Relaxed crystal structures

HfTaN3 (Pnma), relaxed in HSE06+D3:
{"group": "Pnma", "cell": {"a": 8.192, "b": 3.062, "c": 8.099}, "sites": [["Ta", "4c", 0.4875, 0.25, 0.1841], ["Hf", "4c", 0.6906, 0.75, 0.5003], ["N", "4c", 0.612, 0.75, 0.0584], ["N", "4c", 0.7384, 0.25, 0.3007], ["N", "4c", 0.4586, 0.75, 0.3658]]}

CaSnS3 (Pnma), relaxed in HSE06+D3:
{"group": "Pnma", "cell": {"a": 7.992, "b": 3.756, "c": 13.565}, "sites": [["Sn", "4c", 0.1763, 0.25, 0.0584], ["Ca", "4c", 0.922, 0.25, 0.6794], ["S", "4c", 0.025, 0.25, 0.8906], ["S", "4c", 0.1452, 0.25, 0.4914], ["S", "4c", 0.3065, 0.25, 0.22]]}

BaSnSeS2 (Pnma), relaxed in HSE06+D3:
{"group": "Pnma", "cell": {"a": 8.456, "b": 3.964, "c": 14.605}, "sites": [["Sn", "4c", 0.166, 0.25, 0.0592], ["Ba", "4c", 0.92, 0.25, 0.6817], ["S", "4c", 0.0272, 0.25, 0.8996], ["Se", "4c", 0.1522, 0.25, 0.4968], ["S", "4c", 0.292, 0.25, 0.2103]]}

NaMgH3 (Pnma), relaxed in HSE06+D3:
{"group": "Pnma", "cell": {"a": 6.364, "b": 2.98, "c": 11.03}, "sites": [["Mg", "4c", 0.1923, 0.25, 0.0449], ["Na", "4c", 0.9106, 0.25, 0.6979], ["H", "4c", -0.0001, 0.25, 0.9057], ["H", "4c", 0.1636, 0.25, 0.47], ["H", "4c", 0.3118, 0.25, 0.1996]]}

NaMgH3 (Pnma), relaxed in r2SCAN:
{"group": "Pnma", "cell": {"a": 6.717, "b": 3.037, "c": 11.145}, "sites": [["Mg", "4c", 0.1867, 0.25, 0.0415], ["Na", "4c", 0.9296, 0.25, 0.6997], ["H", "4c", -0.0066, 0.25, 0.9083], ["H", "4c", 0.1726, 0.25, 0.4681], ["H", "4c", 0.3014, 0.25, 0.1963]]}

BaSnSeS2 (Pnma), relaxed in HSE06+D3:
{"group": "Pnma", "cell": {"a": 8.484, "b": 3.918, "c": 14.598}, "sites": [["Sn", "4c", 0.1752, 0.25, 0.0605], ["Ba", "4c", 0.9192, 0.25, 0.6728], ["Se", "4c", 0.0323, 0.25, 0.8935], ["S", "4c", 0.1573, 0.25, 0.4997], ["S", "4c", 0.2972, 0.25, 0.2115]]}

SrSnSeS2 (Pnma), relaxed in HSE06+D3:
{"group": "Pnma", "cell": {"a": 8.289, "b": 3.868, "c": 14.14}, "sites": [["Sn", "4c", 0.1689, 0.25, 0.0563], ["Sr", "4c", 0.9183, 0.25, 0.6682], ["S", "4c", 0.0282, 0.25, 0.8965], ["S", "4c", 0.1538, 0.25, 0.4958], ["Se", "4c", 0.3014, 0.25, 0.2188]]}

KSnS2Cl (Pnma), relaxed in r2SCAN:
{"group": "Pnma", "cell": {"a": 9.042, "b": 3.707, "c": 14.917}, "sites": [["Sn", "4c", 0.1632, 0.25, 0.0465], ["K", "4c", 0.9402, 0.25, 0.6758], ["S", "4c", 0.0156, 0.25, 0.8972], ["S", "4c", 0.1671, 0.25, 0.4997], ["Cl", "4c", 0.2747, 0.25, 0.2078]]}

RaSnS3 (Pnma), relaxed in HSE06+D3:
{"group": "Pnma", "cell": {"a": 8.584, "b": 3.903, "c": 14.641}, "sites": [["Sn", "4c", 0.1645, 0.25, 0.0569], ["Ra", "4c", 0.9234, 0.25, 0.6725], ["S", "4c", 0.0284, 0.25, 0.9006], ["S", "4c", 0.1674, 0.25, 0.4979], ["S", "4c", 0.2854, 0.25, 0.2069]]}

RaSnSeS2 (Pnma), relaxed in HSE06+D3:
{"group": "Pnma", "cell": {"a": 8.633, "b": 3.993, "c": 14.882}, "sites": [["Sn", "4c", 0.1641, 0.25, 0.0569], ["Ra", "4c", 0.9229, 0.25, 0.681], ["S", "4c", 0.026, 0.25, 0.9022], ["Se", "4c", 0.1575, 0.25, 0.4965], ["S", "4c", 0.2856, 0.25, 0.2056]]}

RaSnSeS2 (Pnma), relaxed in HSE06+D3:
{"group": "Pnma", "cell": {"a": 8.671, "b": 3.946, "c": 14.826}, "sites": [["Sn", "4c", 0.1714, 0.25, 0.0598], ["Ra", "4c", 0.922, 0.25, 0.6713], ["Se", "4c", 0.0325, 0.25, 0.8956], ["S", "4c", 0.1645, 0.25, 0.5], ["S", "4c", 0.2907, 0.25, 0.2083]]}

RaSnSeS2 (Pnma), relaxed in HSE06+D3:
{"group": "Pnma", "cell": {"a": 7.044, "b": 10.485, "c": 6.945}, "sites": [["Sn", "4b", 0, 0, 0.5], ["Ra", "4c", 0.0737, 0.25, 0.9673], ["Se", "4c", 0.5528, 0.25, 0.0619], ["S", "8d", 0.3096, 0.0289, 0.6997]]}

RaSnSeS2 (Cmcm), relaxed in HSE06+D3:
{"group": "Cmcm", "cell": {"a": 6.932, "b": 12.137, "c": 6.274}, "sites": [["Sn", "4a", 0, 0, 0], ["Ra", "4c", 0, 0.3315, 0.25], ["Se", "4c", 0, 0.8212, 0.25], ["S", "8g", 0.2498, 0.0775, 0.25]]}
